Relaxed point defects in Ca8Mg5Fe2Si16O48 (C2)

Each is one defect in a periodic cell, named by the atoms that it adds and removes. Nearby atoms may have rearranged, and its site needn't be the most stable one. Unless it was free, the lattice is the bulk crystal's, which may come from another functional.

One interstitial O atom (Ca16Fe4Mg10O97Si32), relaxed in r2SCAN+U with the lattice free:
159
Lattice="-0.0045 -8.9419 0.0115 12.2182 0.0061 -0.0201 4.9514 13.3943 16.1277" pbc="T T T"
Ca 12.211 -8.91 -0.003
O 1.677 -6.946 0.176
O 7.776 -2.507 0.186
Si 9.294 -7.96 0.344
Si 3.193 -3.487 0.362
O 9.988 -0.435 0.547
O 4.148 -7.902 0.647
O 3.906 -4.887 0.607
O 10.26 -3.434 0.635
O 12.483 -1.889 1.334
O 6.377 -6.356 1.362
O 0.539 -4.854 1.392
O 6.637 -0.416 1.381
Si 1.255 -6.251 1.636
Si 7.353 -1.811 1.644
O 8.871 -7.273 1.801
O 2.758 -2.805 1.82
Mg 4.431 -6.308 2.008
Ca 10.521 -5.335 1.964
Mg 10.522 -1.838 1.967
Ca 4.409 -0.876 1.957
O 6.1 -2.791 2.207
O 12.219 1.729 2.154
Si 7.615 -6.315 2.383
Si 1.495 -1.835 2.379
O 8.303 -4.899 2.624
O 2.189 -0.42 2.6
O 2.487 -6.327 2.662
O 8.586 -1.877 2.672
O 11.053 -0.335 3.218
O 4.96 -4.879 3.388
O 10.805 -3.464 3.405
O 4.716 0.983 3.379
Si 11.746 1.044 3.593
Si 5.634 -3.467 3.652
O 13.282 -2.505 3.825
O 7.197 1.919 3.821
Mg 8.809 -3.522 4.021
Mg 2.718 0.966 3.979
Ca 2.808 -4.45 4.112
Ca 8.925 0.006 4.103
O 10.505 2.041 4.146
O 4.388 -2.478 4.196
Si 12.063 -3.502 4.399
Si 5.958 0.948 4.396
O 12.827 -4.892 4.648
O 12.98 1.118 4.635
O 6.843 -3.39 4.716
O 6.713 -0.444 4.675
O 3.153 -0.419 5.38
O 2.932 2.489 5.384
O 9.23 4.032 5.409
O 9.01 -1.994 5.46
Si 3.946 -1.767 5.644
O 10.967 -0.41 5.579
Si 10.052 2.696 5.621
O 11.603 -2.891 5.886
O 5.475 1.6 5.853
Fe 7.102 -1.878 6.146
Ca 13.21 -0.784 6.15
Fe 13.227 2.607 6.075
O 2.746 -2.784 6.23
O 8.913 1.619 6.225
Ca 7.012 3.699 6.219
Si 10.337 -1.906 6.386
Si 4.207 2.593 6.373
O 4.794 4.04 6.481
O 5.224 -1.651 6.601
O 11.35 2.799 6.559
O 10.991 -0.547 7.112
O 13.644 1.107 7.324
O 7.75 -0.424 7.434
O 13.863 4.051 7.378
O 7.498 5.567 7.38
Si 14.568 5.478 7.643
Si 8.451 1.007 7.685
O 3.858 1.942 7.879
O 9.961 6.316 7.858
Ca 5.52 0.091 8.078
Ca 11.626 4.539 8.056
O 7.172 1.966 8.226
O 13.291 6.426 8.215
Si 14.794 0.992 8.421
Si 8.672 5.423 8.447
O 3.288 -0.437 8.702
O 9.369 3.993 8.714
O 3.513 5.583 8.744
O 9.59 1.118 8.788
O 11.92 2.801 9.524
O 5.823 7.275 9.524
O 6.23 4.035 9.649
O 12.345 -0.44 9.688
Si 12.951 7.058 9.73
Si 6.835 2.596 9.75
O 14.391 1.656 9.87
Ca 4.009 3.691 9.875
O 8.292 6.114 9.894
Ca 10.118 8.156 9.898
Fe 10.042 2.592 10.017
Fe 3.946 7.057 9.996
O 11.694 6.043 10.241
O 5.577 1.581 10.257
Si 13.214 2.689 10.464
Si 7.111 7.153 10.471
O 8.109 2.481 10.738
O 14.019 4.033 10.699
O 14.241 6.944 10.7
O 7.915 8.496 10.72
O 10.31 1.068 11.422
O 4.208 5.533 11.406
O 4.344 8.488 11.44
O 10.452 4.021 11.454
Si 5.098 0.939 11.72
Si 11.216 5.414 11.706
O 12.772 1.986 11.921
O 6.662 6.453 11.927
Ca 8.255 4.482 12.022
Ca 14.357 8.946 11.973
Mg 14.458 5.411 12.092
Mg 8.344 9.882 12.108
O 3.863 1.909 12.294
O 9.987 6.398 12.274
Si 5.421 5.454 12.465
Si 11.536 9.934 12.46
O 6.102 4.046 12.736
O 12.462 5.443 12.716
O 12.215 8.526 12.733
O 6.347 9.91 12.721
O 14.691 7.058 13.427
O 8.579 2.584 13.457
O 14.972 4.034 13.482
O 8.866 8.504 13.5
Si 15.662 2.621 13.724
Si 9.561 7.092 13.728
O 4.955 6.127 13.912
O 11.071 10.606 13.909
Ca 12.759 3.583 14.139
Mg 12.745 7.087 14.095
Ca 6.647 8.046 14.134
Mg 6.635 11.558 14.102
O 8.304 6.118 14.291
O 14.406 10.601 14.289
Si 15.923 7.116 14.453
Si 9.818 11.588 14.467
O 10.533 4.041 14.732
O 16.643 8.509 14.713
O 10.794 7.042 14.752
O 4.686 11.51 14.752
O 7.15 4.042 15.515
O 13.008 5.499 15.455
O 13.273 8.502 15.499
O 6.915 9.962 15.462
Si 13.976 9.907 15.74
Si 7.866 5.443 15.75
O 15.496 6.421 15.912
O 9.39 10.902 15.931
Mg 11.059 5.455 16.121
Ca 11.064 8.946 16.117
Mg 4.953 9.926 16.115
